Relaxed structures from a DFT study of CC(O)CHC(C)O adsorbed on Rh(211) precovered with 5.6 O per nm²

They can include metastable forms and reference structures, such as a clean host or a free molecule. Learned potentials proposed many of the starting structures, and made any amorphous part.

A slab (C5HO8Rh72), relaxed in rev-vdW-DF2 with the first 36 atoms held:
86
Lattice="10.4379 0 0 -2.0876 10.227 0 0 0 25" pbc="T T F"
Rh 9.394 0.852 6
Rh 7.307 2.557 6
Rh 5.219 4.261 6
Rh 3.131 5.966 6
Rh 1.044 7.67 6
Rh -1.044 9.375 6
Rh 3.479 0 6.778
Rh 1.392 1.704 6.778
Rh -0.696 3.409 6.778
Rh 7.654 5.114 6.778
Rh 5.567 6.818 6.778
Rh 3.479 8.523 6.778
Rh 5.915 0.852 7.556
Rh 3.827 2.557 7.556
Rh 1.74 4.261 7.556
Rh -0.348 5.966 7.556
Rh 8.002 7.67 7.556
Rh 5.915 9.375 7.556
Rh 0 0 8.334
Rh 8.35 1.704 8.334
Rh 6.263 3.409 8.334
Rh 4.175 5.114 8.334
Rh 2.088 6.818 8.334
Rh 0 8.523 8.334
Rh 2.436 0.852 9.112
Rh 0.348 2.557 9.112
Rh 8.698 4.261 9.112
Rh 6.611 5.966 9.112
Rh 4.523 7.67 9.112
Rh 2.436 9.375 9.112
Rh 6.959 0 9.89
Rh 4.871 1.704 9.89
Rh 2.783 3.409 9.89
Rh 0.696 5.114 9.89
Rh -1.392 6.818 9.89
Rh 6.959 8.523 9.89
Rh 7.311 2.533 10.634
Rh 5.208 4.246 10.645
Rh 3.13 5.968 10.617
Rh 1.038 7.659 10.622
Rh 9.407 0.832 10.67
Rh -1.04 9.367 10.665
Rh 7.646 5.097 11.399
Rh 3.468 8.527 11.433
Rh 1.379 10.223 11.386
Rh 1.367 1.678 11.466
Rh 9.72 3.394 11.454
Rh 5.559 6.798 11.455
Rh -0.348 5.957 12.144
Rh 5.91 0.856 12.171
Rh 3.788 2.561 12.194
Rh 1.746 4.278 12.175
Rh 7.97 7.681 12.173
Rh 5.915 9.392 12.153
Rh 2.142 6.806 12.914
Rh 4.147 5.099 13.038
Rh 0.064 8.449 12.987
Rh 8.375 1.734 13.069
Rh 6.279 3.367 13.093
Rh -2.036 10.208 13.125
Rh 4.447 7.674 13.746
Rh 2.409 9.395 13.745
Rh 2.452 0.845 13.758
Rh 0.323 2.573 13.766
Rh 8.746 4.35 13.778
Rh 6.549 5.934 13.882
Rh 6.96 0.035 14.509
C 5.337 4.462 14.47
Rh 4.844 1.709 14.641
C 6.999 2.063 14.562
Rh 2.707 3.475 14.56
Rh 0.748 5.392 14.622
Rh 8.937 6.963 14.595
Rh 6.796 8.548 14.641
O 0.453 7.327 14.738
O -1.82 9.05 14.84
O 3.632 0.216 15.222
O 7.93 5.421 15.264
O 0.888 3.583 15.354
O 5.018 8.492 15.448
C 4.87 3.848 15.735
C 7.047 2.525 15.995
O 3.726 4.257 16.207
C 5.624 2.802 16.377
O 8.005 2.508 16.743
H 5.296 2.502 17.378

A slab (C5HO8Rh72), relaxed in rev-vdW-DF2 with the first 36 atoms held:
86
Lattice="10.4379 0 0 -2.0876 10.227 0 0 0 25" pbc="T T F"
Rh 9.394 0.852 6
Rh 7.307 2.557 6
Rh 5.219 4.261 6
Rh 3.131 5.966 6
Rh 1.044 7.67 6
Rh -1.044 9.375 6
Rh 3.479 0 6.778
Rh 1.392 1.704 6.778
Rh -0.696 3.409 6.778
Rh 7.654 5.114 6.778
Rh 5.567 6.818 6.778
Rh 3.479 8.523 6.778
Rh 5.915 0.852 7.556
Rh 3.827 2.557 7.556
Rh 1.74 4.261 7.556
Rh -0.348 5.966 7.556
Rh 8.002 7.67 7.556
Rh 5.915 9.375 7.556
Rh 0 0 8.334
Rh 8.35 1.704 8.334
Rh 6.263 3.409 8.334
Rh 4.175 5.114 8.334
Rh 2.088 6.818 8.334
Rh 0 8.523 8.334
Rh 2.436 0.852 9.112
Rh 0.348 2.557 9.112
Rh 8.698 4.261 9.112
Rh 6.611 5.966 9.112
Rh 4.523 7.67 9.112
Rh 2.436 9.375 9.112
Rh 6.959 0 9.89
Rh 4.871 1.704 9.89
Rh 2.783 3.409 9.89
Rh 0.696 5.114 9.89
Rh -1.392 6.818 9.89
Rh 6.959 8.523 9.89
Rh 9.399 0.859 10.618
Rh 7.308 2.539 10.627
Rh 5.207 4.249 10.638
Rh 3.118 5.98 10.632
Rh -1.044 9.379 10.626
Rh 1.026 7.665 10.693
Rh 1.391 1.704 11.427
Rh 9.727 3.389 11.443
Rh 7.645 5.097 11.39
Rh 3.472 8.525 11.425
Rh 1.382 10.214 11.414
Rh 5.554 6.807 11.477
Rh 5.913 0.826 12.186
Rh 3.791 2.546 12.185
Rh 1.771 4.281 12.165
Rh -0.333 5.944 12.174
Rh 7.986 7.673 12.175
Rh 5.942 9.368 12.168
Rh -0.009 0.089 12.94
Rh 8.365 1.717 13.029
Rh 4.163 5.07 13.036
Rh -0.098 8.537 13.049
Rh 6.262 3.341 13.075
Rh 2.074 6.779 13.059
Rh 8.712 4.263 13.726
Rh 2.433 0.842 13.759
Rh 0.354 2.537 13.762
Rh 2.383 9.353 13.845
Rh 6.571 5.905 13.901
Rh 4.531 7.631 13.861
Rh 7.073 0.019 14.496
C 5.348 4.438 14.465
Rh 0.668 5.074 14.476
Rh -1.37 6.717 14.546
Rh 4.893 1.669 14.627
C 7.019 2.059 14.555
Rh 2.733 3.421 14.585
Rh 7.202 8.651 14.609
O 2.732 7.595 14.725
O -1.241 8.63 14.785
O 3.596 0.28 15.259
O 7.966 5.282 15.267
O 5.438 8.579 15.411
O 0.934 3.387 15.462
C 4.887 3.819 15.728
C 7.067 2.501 15.996
O 3.742 4.226 16.202
C 5.644 2.78 16.374
O 8.016 2.451 16.752
H 5.31 2.478 17.372

A slab (C5HO8Rh72), relaxed in rev-vdW-DF2 with the first 36 atoms held:
86
Lattice="10.4379 0 0 -2.0876 10.227 0 0 0 25" pbc="T T F"
Rh 9.394 0.852 6
Rh 7.307 2.557 6
Rh 5.219 4.261 6
Rh 3.131 5.966 6
Rh 1.044 7.67 6
Rh -1.044 9.375 6
Rh 3.479 0 6.778
Rh 1.392 1.704 6.778
Rh -0.696 3.409 6.778
Rh 7.654 5.114 6.778
Rh 5.567 6.818 6.778
Rh 3.479 8.523 6.778
Rh 5.915 0.852 7.556
Rh 3.827 2.557 7.556
Rh 1.74 4.261 7.556
Rh -0.348 5.966 7.556
Rh 8.002 7.67 7.556
Rh 5.915 9.375 7.556
Rh 0 0 8.334
Rh 8.35 1.704 8.334
Rh 6.263 3.409 8.334
Rh 4.175 5.114 8.334
Rh 2.088 6.818 8.334
Rh 0 8.523 8.334
Rh 2.436 0.852 9.112
Rh 0.348 2.557 9.112
Rh 8.698 4.261 9.112
Rh 6.611 5.966 9.112
Rh 4.523 7.67 9.112
Rh 2.436 9.375 9.112
Rh 6.959 0 9.89
Rh 4.871 1.704 9.89
Rh 2.783 3.409 9.89
Rh 0.696 5.114 9.89
Rh -1.392 6.818 9.89
Rh 6.959 8.523 9.89
Rh 7.315 2.533 10.627
Rh 5.199 4.257 10.626
Rh 3.11 5.97 10.645
Rh 1.055 7.671 10.63
Rh -1.042 9.382 10.606
Rh 9.407 0.825 10.652
Rh 1.376 1.685 11.445
Rh 9.732 3.389 11.439
Rh 7.648 5.104 11.404
Rh 5.539 6.813 11.436
Rh 3.486 8.52 11.389
Rh 1.383 10.218 11.405
Rh 5.905 0.83 12.229
Rh 3.82 2.55 12.152
Rh 1.746 4.279 12.189
Rh -0.343 5.978 12.169
Rh 7.998 7.666 12.17
Rh 5.91 9.392 12.18
Rh 0.007 8.522 12.896
Rh 8.358 1.691 13.055
Rh 6.258 3.403 13.064
Rh 4.131 5.058 13.075
Rh 2.058 6.761 13.071
Rh -2.056 10.224 13.077
Rh 2.466 0.829 13.731
Rh 2.4 9.374 13.722
Rh 0.36 2.522 13.766
Rh 6.557 5.974 13.786
Rh 8.671 4.283 13.887
Rh 4.474 7.65 13.873
C 7.544 2.793 14.48
C 5.41 4.549 14.49
Rh 0.673 5.12 14.549
Rh 6.958 0.002 14.611
Rh 4.865 1.655 14.594
Rh -1.372 7.015 14.562
Rh 6.909 8.491 14.567
Rh 2.719 3.392 14.698
O 2.632 7.7 14.708
O -1.663 8.971 14.795
O 3.091 1.485 15.465
O 0.904 3.355 15.466
O -1.081 5.352 15.465
O 5.243 8.514 15.53
C 6.968 2.238 15.718
C 5.005 3.895 15.747
O 7.546 1.197 16.236
C 5.75 2.769 16.283
O 3.892 4.249 16.292
H 5.424 2.373 17.248

A slab (C5HO8Rh72), relaxed in rev-vdW-DF2 with the first 36 atoms held:
86
Lattice="10.4379 0 0 -2.0876 10.227 0 0 0 25" pbc="T T F"
Rh 9.394 0.852 6
Rh 7.307 2.557 6
Rh 5.219 4.261 6
Rh 3.131 5.966 6
Rh 1.044 7.67 6
Rh -1.044 9.375 6
Rh 3.479 0 6.778
Rh 1.392 1.704 6.778
Rh -0.696 3.409 6.778
Rh 7.654 5.114 6.778
Rh 5.567 6.818 6.778
Rh 3.479 8.523 6.778
Rh 5.915 0.852 7.556
Rh 3.827 2.557 7.556
Rh 1.74 4.261 7.556
Rh -0.348 5.966 7.556
Rh 8.002 7.67 7.556
Rh 5.915 9.375 7.556
Rh 0 0 8.334
Rh 8.35 1.704 8.334
Rh 6.263 3.409 8.334
Rh 4.175 5.114 8.334
Rh 2.088 6.818 8.334
Rh 0 8.523 8.334
Rh 2.436 0.852 9.112
Rh 0.348 2.557 9.112
Rh 8.698 4.261 9.112
Rh 6.611 5.966 9.112
Rh 4.523 7.67 9.112
Rh 2.436 9.375 9.112
Rh 6.959 0 9.89
Rh 4.871 1.704 9.89
Rh 2.783 3.409 9.89
Rh 0.696 5.114 9.89
Rh -1.392 6.818 9.89
Rh 6.959 8.523 9.89
Rh 9.404 0.835 10.645
Rh 7.304 2.54 10.619
Rh 5.209 4.25 10.639
Rh 3.128 5.969 10.62
Rh 1.031 7.656 10.626
Rh -1.04 9.374 10.68
Rh 1.392 1.696 11.428
Rh 9.742 3.39 11.421
Rh 7.64 5.099 11.412
Rh 5.547 6.802 11.438
Rh 3.465 8.528 11.431
Rh 1.375 10.211 11.409
Rh 5.909 0.855 12.16
Rh 3.786 2.551 12.216
Rh 1.738 4.269 12.189
Rh -0.356 5.959 12.168
Rh 7.981 7.688 12.171
Rh 5.934 9.383 12.162
Rh 2.151 6.811 12.935
Rh 8.347 1.742 13.016
Rh 4.159 5.102 13.047
Rh 0.039 8.449 13.022
Rh 6.282 3.389 13.084
Rh 8.299 10.187 13.096
Rh 8.763 4.286 13.702
Rh 2.424 9.413 13.744
Rh 2.426 0.798 13.85
Rh 0.31 2.559 13.837
Rh 4.43 7.674 13.755
Rh 6.571 5.921 13.875
Rh 7.028 0.042 14.492
C 7.014 2.076 14.545
C 5.365 4.48 14.487
Rh 4.889 1.706 14.644
Rh 2.736 3.485 14.578
Rh 0.697 5.375 14.598
Rh 8.958 6.856 14.593
Rh 6.852 8.463 14.579
O 0.644 0.798 14.731
O 0.383 7.338 14.779
O 3.724 0.202 15.267
O 0.946 3.647 15.402
O 5.02 8.553 15.437
O 7.306 6.764 15.552
C 4.901 3.849 15.744
C 7.111 2.625 15.938
O 3.754 4.239 16.222
C 5.683 2.815 16.369
O 8.108 2.788 16.615
H 5.39 2.504 17.377

A slab (C5HO8Rh72), relaxed in rev-vdW-DF2 with the first 36 atoms held:
86
Lattice="10.4379 0 0 -2.0876 10.227 0 0 0 25" pbc="T T F"
Rh 9.394 0.852 6
Rh 7.307 2.557 6
Rh 5.219 4.261 6
Rh 3.131 5.966 6
Rh 1.044 7.67 6
Rh -1.044 9.375 6
Rh 3.479 0 6.778
Rh 1.392 1.704 6.778
Rh -0.696 3.409 6.778
Rh 7.654 5.114 6.778
Rh 5.567 6.818 6.778
Rh 3.479 8.523 6.778
Rh 5.915 0.852 7.556
Rh 3.827 2.557 7.556
Rh 1.74 4.261 7.556
Rh -0.348 5.966 7.556
Rh 8.002 7.67 7.556
Rh 5.915 9.375 7.556
Rh 0 0 8.334
Rh 8.35 1.704 8.334
Rh 6.263 3.409 8.334
Rh 4.175 5.114 8.334
Rh 2.088 6.818 8.334
Rh 0 8.523 8.334
Rh 2.436 0.852 9.112
Rh 0.348 2.557 9.112
Rh 8.698 4.261 9.112
Rh 6.611 5.966 9.112
Rh 4.523 7.67 9.112
Rh 2.436 9.375 9.112
Rh 6.959 0 9.89
Rh 4.871 1.704 9.89
Rh 2.783 3.409 9.89
Rh 0.696 5.114 9.89
Rh -1.392 6.818 9.89
Rh 6.959 8.523 9.89
Rh 9.391 0.834 10.649
Rh 5.221 4.269 10.626
Rh 3.123 5.959 10.629
Rh -1.026 9.37 10.64
Rh 7.316 2.528 10.677
Rh 1.051 7.654 10.668
Rh 1.397 1.708 11.38
Rh 9.732 3.378 11.427
Rh 7.641 5.119 11.398
Rh 5.552 6.811 11.446
Rh 3.463 8.508 11.398
Rh 1.37 10.223 11.46
Rh 5.87 0.858 12.199
Rh 3.817 2.579 12.186
Rh 1.731 4.245 12.171
Rh -0.374 5.984 12.173
Rh 7.992 7.682 12.176
Rh 5.91 9.365 12.176
Rh 4.202 5.117 12.924
Rh 6.226 3.363 12.995
Rh 0.007 8.469 13
Rh -2.013 10.189 12.977
Rh 8.378 1.636 13.109
Rh 2.104 6.755 13.057
Rh 4.491 7.657 13.745
Rh 2.365 9.329 13.747
Rh 2.512 0.845 13.836
Rh 0.359 2.594 13.764
Rh 8.68 4.245 13.758
Rh 6.526 5.961 13.866
Rh 8.974 6.904 14.548
O 0.699 0.885 14.634
Rh 4.911 1.804 14.573
Rh 2.788 3.69 14.623
C 6.917 4.145 14.645
Rh 0.571 5.146 14.599
Rh 6.972 8.833 14.645
Rh 4.669 10.19 14.584
O 2.436 5.636 14.834
O 8.559 0.537 14.857
O 3.543 8.709 15.204
O 3.154 1.961 15.408
C 9.268 5.124 15.439
O 7.184 7.089 15.423
C 6.765 3.614 16.001
O 5.822 2.73 16.188
C 8.812 4.808 16.846
C 7.612 4.023 17.024
O -0.901 5.192 17.767
H 7.412 3.675 18.039

A slab (O6Rh72), relaxed in rev-vdW-DF2 with the first 36 atoms held:
78
Lattice="10.4379 0 0 -2.0876 10.227 0 0 0 25" pbc="T T F"
Rh 9.394 0.852 6
Rh 7.307 2.557 6
Rh 5.219 4.261 6
Rh 3.131 5.966 6
Rh 1.044 7.67 6
Rh -1.044 9.375 6
Rh 3.479 0 6.778
Rh 1.392 1.704 6.778
Rh -0.696 3.409 6.778
Rh 7.654 5.114 6.778
Rh 5.567 6.818 6.778
Rh 3.479 8.523 6.778
Rh 5.915 0.852 7.556
Rh 3.827 2.557 7.556
Rh 1.74 4.261 7.556
Rh -0.348 5.966 7.556
Rh 8.002 7.67 7.556
Rh 5.915 9.375 7.556
Rh 0 0 8.334
Rh 8.35 1.704 8.334
Rh 6.263 3.409 8.334
Rh 4.175 5.114 8.334
Rh 2.088 6.818 8.334
Rh 0 8.523 8.334
Rh 2.436 0.852 9.112
Rh 0.348 2.557 9.112
Rh 8.698 4.261 9.112
Rh 6.611 5.966 9.112
Rh 4.523 7.67 9.112
Rh 2.436 9.375 9.112
Rh 6.959 0 9.89
Rh 4.871 1.704 9.89
Rh 2.783 3.409 9.89
Rh 0.696 5.114 9.89
Rh -1.392 6.818 9.89
Rh 6.959 8.523 9.89
Rh 9.396 0.86 10.625
Rh 5.214 4.253 10.647
Rh 3.133 5.97 10.65
Rh -1.049 9.361 10.637
Rh 7.301 2.55 10.65
Rh 1.031 7.659 10.703
Rh 1.388 1.705 11.423
Rh 9.73 3.395 11.432
Rh 7.647 5.107 11.377
Rh 3.472 8.516 11.418
Rh 1.378 10.203 11.416
Rh 5.558 6.811 11.458
Rh 1.758 4.283 12.15
Rh 5.936 0.836 12.173
Rh 3.814 2.571 12.158
Rh -0.341 5.926 12.191
Rh 7.978 7.669 12.178
Rh 5.935 9.369 12.18
Rh 0.01 0.077 12.937
Rh 8.364 1.69 13.001
Rh 6.222 3.351 13.012
Rh 4.199 5.088 13.025
Rh 2.07 6.786 13.081
Rh -0.1 8.521 13.079
Rh 2.44 0.844 13.745
Rh 8.623 4.175 13.721
Rh 0.33 2.53 13.755
Rh 6.576 5.874 13.752
Rh 4.575 7.616 13.827
Rh 2.394 9.36 13.894
Rh 4.866 1.677 14.406
Rh 7.018 0.099 14.468
Rh 2.82 3.423 14.452
Rh 0.652 5.07 14.482
Rh 9.014 6.648 14.564
Rh 7.252 8.685 14.619
O 2.788 7.599 14.724
O -1.2 8.546 14.822
O 7.819 5.213 15.203
O 3.628 0.338 15.263
O 5.46 8.69 15.345
O 1.116 3.417 15.419
